Relaxed structures from a DFT study of the aqueous cleavage of the Ge-O bond of Ge(OH)3-OGe(OH)3 (a cluster model of GeO2) by H2PO4⁻; 3 further explicit waters

They can include metastable forms and fragments. Learned potentials proposed many of the starting structures.

The reactants' complex (2 Ge, 14 H, 14 O and 1 P atoms, charge -1, singlet), relaxed in B3LYP-D4 in a continuum of water:
31
pbc="F F F"
O 1.535 -0.633 -1.52
Ge 1.992 -1.771 -0.237
O 0.876 -3.137 -0.139
O 3.645 -2.343 -0.506
O 2.135 -0.92 1.315
Ge 0.959 -0.072 2.344
O 1.603 0.005 3.995
O 0.702 1.569 1.723
O -0.543 -0.966 2.555
O -1.102 -0.298 -1.69
P -2.072 -0.981 -0.756
O -2.995 0.083 -0.034
O -3.132 -1.854 -1.587
O -1.475 -1.94 0.245
O -0.828 2.388 -1.804
O -1.809 2.238 0.774
O 1.704 2.029 -0.705
H 0.54 -0.55 -1.602
H -0.053 -2.784 -0.032
H 3.745 -2.793 -1.361
H 2.34 0.631 4.08
H 1.138 1.732 0.832
H -0.906 -1.314 1.694
H 1.804 1.102 -1.022
H -3.546 -1.378 -2.327
H -1.521 2.53 -0.12
H -0.995 1.413 -1.878
H -0.964 1.993 1.22
H -2.518 0.91 0.327
H -1.142 2.786 -2.629
H 0.882 2.325 -1.156

The products' complex (2 Ge, 14 H, 14 O and 1 P atoms, charge -1, singlet), relaxed in B3LYP-D4 in a continuum of water:
31
pbc="F F F"
O 2.461 1.116 -1.645
Ge 0.887 1.264 -2.439
O 0.081 -0.275 -2.769
O 1.314 1.993 -4.003
O -0.123 2.352 -1.455
Ge 0.463 0.866 1.603
O 0.456 2.582 1.215
O 0.386 0.558 3.35
O 1.904 0.151 0.865
O -1.085 0.204 1.026
P -1.654 -1.087 0.272
O -2.909 -0.685 -0.438
O -2.047 -2.08 1.452
O -0.554 -1.688 -0.578
O 1.558 -2.498 0.822
O -2.732 1.782 -1.535
O -0.008 -2.358 3.122
H 2.347 0.76 -0.729
H -0.145 -0.787 -1.942
H 0.538 2.136 -4.568
H 0.281 2.664 0.24
H 1.203 0.808 3.814
H 1.901 -0.847 0.873
H 0.147 -1.44 3.419
H -1.305 -2.231 2.117
H -2.838 0.867 -1.162
H 2.155 -3.126 0.389
H -1.099 2.134 -1.511
H -3.05 1.722 -2.448
H 0.789 -2.347 0.205
H 0.679 -2.51 2.434

An intermediate (2 Ge, 14 H, 14 O and 1 P atoms, charge -1, singlet), relaxed in B3LYP-D4 in a continuum of water:
31
pbc="F F F"
O -0.045 -2.172 -0.94
Ge 1.06 -2.017 0.445
O 0.201 -2.057 1.992
O 1.977 -3.541 0.587
O 2.279 -0.745 0.225
Ge 1.973 1.031 0.143
O 1.344 1.765 -1.385
O 3.716 1.477 -0.264
O 1.902 1.957 1.708
O -2.083 1.893 0.42
P -1.111 1.047 1.333
O -1.812 -0.105 1.99
O -0.594 2.113 2.377
O 0.083 0.568 0.498
O -2.696 -1.826 -0.069
O -2.902 0.396 -1.575
O -0.316 -0.08 -2.613
H -0.07 -1.374 -1.544
H -0.53 -1.396 2.043
H 2.585 -3.677 -0.157
H 2.081 2.085 -1.93
H 4.34 1.043 0.337
H 2.684 2.52 1.829
H -2.497 -1.299 0.737
H 0.399 2.238 2.274
H -2.962 -0.48 -1.101
H -1.802 -2.085 -0.389
H -3.758 0.543 -2.005
H -2.464 1.377 -0.36
H 0.251 0.63 -2.233
H -1.234 0.173 -2.375

An intermediate (2 Ge, 14 H, 14 O and 1 P atoms, charge -1, singlet), relaxed in B3LYP-D4 in a continuum of water:
31
pbc="F F F"
O 1.663 2.83 -2.982
Ge 1.481 1.337 -2.042
O 3.154 0.8 -1.843
O 0.417 0.22 -2.888
O 0.811 1.714 -0.41
Ge 0.758 0.271 1.187
O 1.426 1.644 2.11
O 0.586 -0.949 2.564
O 1.853 -0.649 0.118
O -1.024 0.322 0.951
P -2.029 -0.239 -0.148
O -2.932 0.876 -0.586
O -2.904 -1.298 0.665
O -1.254 -0.954 -1.235
O 0.462 -2.914 -0.477
O -1.389 3.11 -0.627
O -1.15 -2.899 1.896
H 0.818 3.14 -3.349
H 3.135 0.116 -1.142
H -0.23 -0.22 -2.257
H 1.492 1.395 3.046
H 1.447 -1.302 2.838
H 1.479 -1.556 -0.048
H -0.513 -2.22 2.251
H -1.415 -3.449 2.648
H -1.583 3.648 0.156
H 0.036 -3.201 0.354
H -0.015 2.303 -0.45
H -2.046 2.363 -0.604
H -0.198 -2.273 -0.842
H -2.335 -1.969 1.145
